FrBe2BO3F2 (R32)

The starting structure is a guess, made by putting other elements into another crystal's structure, with its cell estimated from like compounds, by learned potentials and a fit to DFT's volumes.

The geometry is from r2SCAN (our DFT code, 500 eV cutoff) under symmetry constraints. Single-point runs followed with the hybrid HSE06 (VASP). Values from PBEsol (our DFT code) follow a separate relaxation.

Computing times, on virtual CPUs of a shared AMD EPYC server
Method | k-points | One run
r2SCAN (our DFT code) | 6×6×6 | 38 s on 1 CPU
PBEsol (our DFT code) | 6×6×6 | 29 s on 1 CPU
rSCAN (VASP) | 6×6×6 | not given
HSE06 (VASP) | 4×4×4 | not given
DD-r2SCANH (VASP) | 4×4×4 | not given
HSE06+BSE (VASP) | 6×6×6 | not given
One run is the wall time to compute the 9-atom cell from scratch, at fixed geometry with those k-points, plus any analysis of its bands, orbitals and charges, which differs between methods. One run of DD-r2SCANH (VASP) leaves out the run for its permittivity. The time of a method with +BSE in its name includes its semilocal bands and screening, but not the run whose gap it borrows.

Band gap (eV): r2SCAN gives 6.18, HSE06 gives 7.31, PBEsol gives 5.57
Formation energy (eV/atom): r2SCAN gives −3.021, PBEsol gives −2.839
Volume per atom (Å³): r2SCAN gives 14.08, PBEsol gives 13.98
Mean static permittivity: r2SCAN gives 5.1, PBEsol gives 5.5
Bulk modulus (GPa): PBEsol gives 57
Harmonic-mean electron mass (m_e): r2SCAN gives 0.450, PBEsol gives 0.444

In r2SCAN the gap is nearly direct; the valence edge is mainly O p. The hybrid DD-r2SCANH in the program VASP disagrees on the band gap, giving 9.95 eV. Excitons were added by the Bethe-Salpeter equation (HSE06+BSE, in VASP), on PBEsol bands moved rigidly to the gap of HSE06. In tests, such excitons' binding energies lay up to 35% above those of published calculations. The ions are held still. In a polar crystal their screening weakens the real binding, at times severalfold if it is well under 1 eV. The equation's k-mesh and limited bands can put its refractive index 5% off, or 10% near the absorption edge. HSE06's gap is often 1 to 3 eV too narrow in a wide-gap crystal, and about 1 eV in a thin film, which puts the excitons too low by as much, and an index up to 15% too high. In HSE06+BSE, the lowest direct exciton's binding energy is 0.93 eV and the mean refractive index at 589 nm is 1.59. The binding energy counts from the smallest direct gap, and that exciton is dark or weak.

At 0 K, r2SCAN finds no imaginary vibration at the zone centre, though the machine-learned potential PET-MAD-S 1.6+D3(BJ) finds it unstable, with imaginary vibration in a supercell of 36 atoms (down to 41i cm⁻¹).

The crystal is trigonal (R32). Its primitive cell in POSCAR format:
FrBe2BO3F2
1.0
-2.2319 -3.8657 0
4.4637 0 0
0 2.5771 7.3417
Be B O F Fr
2 1 3 2 1
Direct
0.3831 0.1915 0.5746
0.6169 0.8085 0.4254
0 0.5 0.5
0.3077 0.5 0.5
0 0.8077 0.5
0.6923 0.1923 0.5
0.5224 0.2612 0.7835
0.4776 0.7388 0.2165
0 0 0